Relaxed surfaces of YCa2S3 (P-3m1)

Miller indices refer to the conventional cell with roughly a = 4.0 Å, c = 9.7 Å. A slab's termination, or an adsorbate's site, needn't be the most stable one. Unless it was free, the lattice is the bulk crystal's, which may come from another functional.

A (10-12) slab (10 Ca, 15 S and 5 Y atoms), relaxed in r2SCAN+rVV10:
30
Lattice="3.9464 0 0 0 11.9283 0 0 0 26.5477" pbc="T T F"
S 0 4.019 7.577
S 0 8.034 7.617
S 0 11.883 7.585
Ca 1.973 2.028 7.697
Ca 1.973 6.018 7.739
Y 1.973 9.935 7.886
S 1.973 2.051 10.439
Ca 0 4.048 10.443
Ca 0 0.053 10.475
S 1.973 6.054 10.497
Y 0 8.021 10.463
S 1.973 9.976 10.522
S 0 0.089 13.274
Ca 1.973 2.086 13.253
S 0 4.101 13.274
Y 1.973 6.053 13.274
S 0 8.005 13.273
Ca 1.973 10.02 13.295
S 1.973 2.13 16.026
Ca 0 0.124 16.073
Y 0 4.085 16.085
S 1.973 6.052 16.051
Ca 0 8.058 16.105
S 1.973 10.055 16.109
Y 1.973 2.171 18.661
Ca 1.973 6.088 18.808
S 0 4.072 18.931
Ca 1.973 10.078 18.85
S 0 0.223 18.963
S 0 8.087 18.97

A (10-13) slab (10 Ca, 15 S and 5 Y atoms), relaxed in r2SCAN+rVV10 with the first 12 atoms held:
30
Lattice="3.9464 0 0 1.9732 14.1664 0 0 0 26.6731" pbc="T T F"
Ca 1.973 8.168 11.158
S 3.946 10.119 11.553
Ca 1.973 12.069 11.948
S 3.946 14.043 12.367
Y 3.946 1.799 12.732
S 1.973 3.721 13.097
Ca 3.946 5.694 13.516
S 1.973 7.645 13.911
Ca 3.946 9.596 14.306
S 1.973 11.569 14.725
Y 3.946 13.491 15.09
S 3.946 1.247 15.456
S 1.973 5.011 7.728
Y 3.946 6.692 8.165
S 1.973 8.685 8.331
Ca 3.946 10.674 8.852
S 1.973 12.607 9.129
Ca 1.973 0.353 9.634
S 3.946 2.297 9.994
Y 1.973 4.187 10.32
S 3.946 6.167 10.77
Ca 1.973 3.201 15.887
S 3.946 5.177 16.315
Ca 1.973 7.185 16.716
S 3.946 9.159 17.13
Y 1.973 11.074 17.295
S 3.946 12.88 17.883
Ca 3.946 0.679 18.143
S 1.973 2.58 18.673
Ca 3.946 4.481 18.995
